Relaxed point defects in MnFe14Al (Cmmm)

Each is one defect in a periodic cell, named by the atoms that it adds and removes. Nearby atoms may have rearranged, and its site needn't be the most stable one. Unless it was free, the lattice is the bulk crystal's, which may come from another functional.

One Mn vacancy (Al4Fe56Mn3, net moment 157.1 μB), relaxed in r2SCAN:
63
Lattice="-5.7859 0 8.1077 -5.7859 0 -8.1077 5.7859 -8.1486 0" pbc="T T T"
Fe -5.709 -2.045 -6.166
Fe -2.96 -2.048 -6.162
Fe -7.189 -0.005 -6.065
Fe 1.421 -8.101 -6.01
Fe -4.348 -4.14 -5.964
Fe -1.482 -4.056 -6.042
Fe -1.453 -6.116 -4.06
Fe 1.444 -6.116 -4.056
Fe -0.012 -4.073 -4.067
Fe -4.339 -2.037 -4.067
Fe -1.448 -2.036 -4.052
Fe -5.799 -0.006 -4.052
Fe -2.884 -4.072 -4.043
Fe -2.888 -0.005 -4.048
Fe -4.331 -4.067 -2.096
Fe -1.419 -4.054 -2.069
Fe -7.269 -0.024 -2.06
Fe -4.341 -0.005 -2.101
Fe -5.797 -6.081 -2.007
Fe -2.889 -6.096 -2.002
Fe -0.022 -6.142 -2.004
Fe 2.895 -6.126 -1.998
Fe -5.783 -2.037 -2.012
Fe -2.887 -2.032 -2.006
Mn 0.023 -8.126 0
Al 2.853 -8.119 0
Fe -4.365 -6.197 0
Fe -7.229 -6.109 0
Fe -1.459 -6.123 0
Fe 1.435 -6.048 0
Al -5.753 -4.095 0
Mn -2.904 -4.092 0
Al 0.059 -3.959 0
Mn -8.788 -3.91 0
Fe -7.153 -2.021 0
Fe -4.335 -2.036 0
Fe -1.478 -2.01 0
Al -8.776 -0.149 0
Fe 0.04 -0.085 0
Fe -5.797 -6.081 2.008
Fe -2.889 -6.096 2.003
Fe -0.022 -6.142 2.005
Fe 2.895 -6.126 1.999
Fe -5.783 -2.037 2.013
Fe -2.887 -2.032 2.007
Fe -4.331 -4.067 2.097
Fe -1.419 -4.054 2.069
Fe -7.269 -0.024 2.061
Fe -4.341 -0.005 2.102
Fe -2.884 -4.072 4.044
Fe -2.888 -0.005 4.049
Fe -1.453 -6.116 4.061
Fe 1.444 -6.116 4.056
Fe -0.012 -4.073 4.068
Fe -4.339 -2.037 4.068
Fe -1.448 -2.036 4.053
Fe -5.799 -0.006 4.052
Fe 1.421 -8.101 6.011
Fe -4.348 -4.14 5.965
Fe -1.482 -4.056 6.043
Fe -7.189 -0.005 6.066
Fe -5.709 -2.045 6.167
Fe -2.96 -2.048 6.163

One Fe vacancy (Al4Fe55Mn4, net moment 157.9 μB), relaxed in r2SCAN:
63
Lattice="-5.7859 0 8.1077 -5.7859 0 -8.1077 5.7859 -8.1486 0" pbc="T T T"
Fe -1.414 -8.134 -6.042
Fe -4.334 -4.078 -6.01
Fe -1.42 -4.095 -6.043
Fe -4.333 -0.057 -5.965
Fe -2.883 -8.146 -4.066
Fe -1.446 -6.111 -4.054
Fe -2.882 -4.078 -4.063
Fe -4.339 -2.037 -4.054
Fe -0.011 -8.145 -4.044
Fe -4.339 -6.111 -4.042
Fe -0.01 -4.077 -4.042
Fe -1.446 -2.037 -4.045
Fe -1.473 -8.128 -2.065
Fe 1.441 -8.145 -2.098
Fe -1.479 -4.089 -2.065
Fe -4.345 -4.018 -2.143
Fe 0.003 -6.109 -2.012
Fe 2.89 -6.114 -2.012
Fe -8.663 -2.062 -2.005
Fe -5.802 -2.013 -2.005
Fe -2.89 -2.025 -1.998
Fe -0.003 -2.049 -1.998
Fe -5.72 -6.114 -1.944
Fe -2.959 -6.109 -1.944
Mn -5.685 -7.983 0
Al -2.961 -8.019 0
Fe -1.362 -6.128 0
Fe 1.446 -6.111 0
Fe 4.255 -6.095 0
Al -5.718 -4.204 0
Mn -2.994 -4.24 0
Al 0.035 -4.048 0
Mn 2.871 -4.048 0
Fe -4.35 -2.103 0
Fe -10.115 -1.971 0
Fe -7.232 -2.037 0
Fe -1.446 -2.037 0
Mn -5.764 -0.026 0
Al -2.928 -0.027 0
Fe -5.72 -6.114 1.944
Fe -2.959 -6.109 1.944
Fe 0.003 -6.109 2.012
Fe 2.89 -6.114 2.012
Fe -8.663 -2.062 2.005
Fe -5.802 -2.013 2.005
Fe -2.89 -2.025 1.998
Fe -0.003 -2.049 1.998
Fe -1.473 -8.128 2.065
Fe 1.441 -8.145 2.098
Fe -1.479 -4.089 2.065
Fe -4.345 -4.018 2.143
Fe -0.011 -8.145 4.044
Fe -4.339 -6.111 4.042
Fe -0.01 -4.077 4.042
Fe -1.446 -2.037 4.045
Fe -2.883 -8.146 4.066
Fe -1.446 -6.111 4.054
Fe -2.882 -4.078 4.063
Fe -4.339 -2.037 4.054
Fe -1.414 -8.134 6.042
Fe -4.334 -4.078 6.01
Fe -1.42 -4.095 6.043
Fe -4.333 -0.057 5.965

One Al vacancy (Al3Fe56Mn4, net moment 162.3 μB), relaxed in r2SCAN:
63
Lattice="-5.7859 0 8.1077 -5.7859 0 -8.1077 5.7859 -8.1486 0" pbc="T T T"
Fe -2.913 -2.079 -6.091
Fe -5.765 -2.01 -6.11
Fe -1.443 -8.147 -6.008
Fe -1.455 -4.09 -6.007
Fe 1.441 -6.118 -4.058
Fe -2.905 -4.083 -4.054
Fe -1.446 -2.04 -4.05
Fe -5.777 -0.001 -4.069
Fe -1.442 -6.118 -4.043
Fe -5.776 -4.08 -4.035
Fe -4.345 -2.038 -4.041
Fe -2.908 0 -4.041
Fe 1.4 -8.131 -2.067
Fe 1.42 -4.105 -2.077
Fe -1.432 -4.004 -2.143
Fe -7.255 -0.064 -2.127
Fe -4.303 -8.131 -2.048
Fe -5.788 -6.113 -2.009
Fe 2.89 -6.118 -2.017
Fe -4.309 -4.083 -2.05
Fe -5.79 -2.051 -1.995
Fe -2.901 -2.021 -2
Fe -2.819 -6.104 -1.945
Fe -0.086 -6.106 -1.93
Fe -2.836 -8.01 0
Mn -0.125 -7.968 0
Fe -4.406 -6.131 0
Fe 1.525 -6.088 0
Fe 4.327 -6.106 0
Mn -2.754 -4.27 0
Al -0.04 -4.16 0
Mn -8.666 -4.037 0
Al -5.836 -4.043 0
Fe -1.45 -2.1 0
Fe -10.095 -1.996 0
Fe -4.339 -2.049 0
Fe -7.276 -1.932 0
Al -2.872 -0.024 0
Mn -0.031 -0.019 0
Fe -2.819 -6.104 1.945
Fe -0.086 -6.106 1.93
Fe -4.303 -8.131 2.048
Fe -5.788 -6.113 2.008
Fe 2.89 -6.118 2.016
Fe -4.309 -4.083 2.049
Fe -5.79 -2.051 1.995
Fe -2.901 -2.021 2
Fe 1.4 -8.131 2.067
Fe 1.42 -4.105 2.077
Fe -1.432 -4.004 2.143
Fe -7.255 -0.064 2.127
Fe -1.442 -6.118 4.042
Fe -5.776 -4.08 4.035
Fe -4.345 -2.038 4.041
Fe -2.908 0 4.041
Fe 1.441 -6.118 4.058
Fe -2.905 -4.083 4.054
Fe -1.446 -2.04 4.05
Fe -5.777 -0.001 4.068
Fe -1.443 -8.147 6.008
Fe -1.455 -4.09 6.007
Fe -2.913 -2.079 6.09
Fe -5.765 -2.01 6.11
